Relaxed structures: Hf2VMoGa2

In Hf2VMoGa2, every Hf atom was replaced by Sc, Zr or Ta. Each began in the structure of Hf2VMoGa2, and the atoms and the lattice relaxed within its symmetry.

Hf2VMoGa2 (P-4m2), relaxed in LDA (GPAW):
{"group": "P-4m2", "cell": {"a": 3.659, "c": 7.293}, "sites": [["Ga", "2g", 0, 0.5, 0.7436], ["Hf", "2g", 0, 0.5, 0.3623], ["Mo", "1a", 0, 0, 0], ["V", "1b", 0.5, 0.5, 0]]}

Sc2VMoGa2 (P-4m2), spin-polarized, unstable to distortion according to a learned potential, relaxed in PBEsol (our DFT code):
{"group": "P-4m2", "cell": {"a": 3.74, "c": 7.374}, "sites": [["Ga", "2g", 0, 0.5, 0.7442], ["Mo", "1a", 0, 0, 0], ["Sc", "2g", 0, 0.5, 0.3477], ["V", "1b", 0.5, 0.5, 0]]}

Sc2VMoGa2 (P-4m2), spin-polarized, unstable to distortion according to a learned potential, relaxed in LDA (GPAW):
{"group": "P-4m2", "cell": {"a": 3.7, "c": 7.319}, "sites": [["Ga", "2g", 0, 0.5, 0.743], ["Mo", "1a", 0, 0, 0], ["Sc", "2g", 0, 0.5, 0.3486], ["V", "1b", 0.5, 0.5, 0]]}

Zr2VMoGa2 (P-4m2), relaxed in PBEsol (our DFT code):
{"group": "P-4m2", "cell": {"a": 3.711, "c": 7.408}, "sites": [["Ga", "2g", 0, 0.5, 0.7455], ["Mo", "1a", 0, 0, 0], ["V", "1b", 0.5, 0.5, 0], ["Zr", "2g", 0, 0.5, 0.3605]]}

Zr2VMoGa2 (P-4m2), relaxed in LDA (GPAW):
{"group": "P-4m2", "cell": {"a": 3.678, "c": 7.357}, "sites": [["Ga", "2g", 0, 0.5, 0.745], ["Mo", "1a", 0, 0, 0], ["V", "1b", 0.5, 0.5, 0], ["Zr", "2g", 0, 0.5, 0.3608]]}

Zr2VMoGa2 (P-4m2), relaxed in HSE06 (our DFT code):
{"group": "P-4m2", "cell": {"a": 3.726, "c": 7.478}, "sites": [["Ga", "2g", 0, 0.5, 0.7477], ["Mo", "1a", 0, 0, 0], ["V", "1b", 0.5, 0.5, 0], ["Zr", "2g", 0, 0.5, 0.3604]]}

Ta2VMoGa2 (P-4m2), relaxed in PBEsol (our DFT code):
{"group": "P-4m2", "cell": {"a": 3.594, "c": 7.154}, "sites": [["Ga", "2g", 0, 0.5, 0.7355], ["Mo", "1a", 0, 0, 0], ["Ta", "2g", 0, 0.5, 0.3678], ["V", "1b", 0.5, 0.5, 0]]}

Ta2VMoGa2 (P-4m2), relaxed in LDA (GPAW):
{"group": "P-4m2", "cell": {"a": 3.569, "c": 7.119}, "sites": [["Ga", "2g", 0, 0.5, 0.7359], ["Mo", "1a", 0, 0, 0], ["Ta", "2g", 0, 0.5, 0.3684], ["V", "1b", 0.5, 0.5, 0]]}

Ta2VMoGa2 (P-4m2), relaxed in HSE06 (our DFT code):
{"group": "P-4m2", "cell": {"a": 3.605, "c": 7.21}, "sites": [["Ga", "2g", 0, 0.5, 0.7372], ["Mo", "1a", 0, 0, 0], ["Ta", "2g", 0, 0.5, 0.3702], ["V", "1b", 0.5, 0.5, 0]]}

Ta2VMoGa2 (P-4m2), held on the lattice of Hf2VMoGa2, relaxed in r2SCAN (our DFT code):
{"group": "P-4m2", "cell": {"a": 3.715, "c": 7.378}, "sites": [["Ga", "2g", 0, 0.5, 0.7366], ["Mo", "1a", 0, 0, 0], ["Ta", "2g", 0, 0.5, 0.3697], ["V", "1b", 0.5, 0.5, 0]]}

Ta2VMoGa2 (P-4m2), held on the lattice of Hf2VMoGa2, relaxed in PBEsol (our DFT code):
{"group": "P-4m2", "cell": {"a": 3.689, "c": 7.332}, "sites": [["Ga", "2g", 0, 0.5, 0.7362], ["Mo", "1a", 0, 0, 0], ["Ta", "2g", 0, 0.5, 0.3685], ["V", "1b", 0.5, 0.5, 0]]}

Ta2VMoGa2 (P-4m2), held on the lattice of Hf2VMoGa2, relaxed in LDA (GPAW):
{"group": "P-4m2", "cell": {"a": 3.659, "c": 7.294}, "sites": [["Ga", "2g", 0, 0.5, 0.7365], ["Mo", "1a", 0, 0, 0], ["Ta", "2g", 0, 0.5, 0.3691], ["V", "1b", 0.5, 0.5, 0]]}

Ta2VMoGa2 (P-4m2), held on the lattice of Hf2VMoGa2, relaxed in HSE06 (our DFT code):
{"group": "P-4m2", "cell": {"a": 3.707, "c": 7.416}, "sites": [["Ga", "2g", 0, 0.5, 0.7384], ["Mo", "1a", 0, 0, 0], ["Ta", "2g", 0, 0.5, 0.372], ["V", "1b", 0.5, 0.5, 0]]}
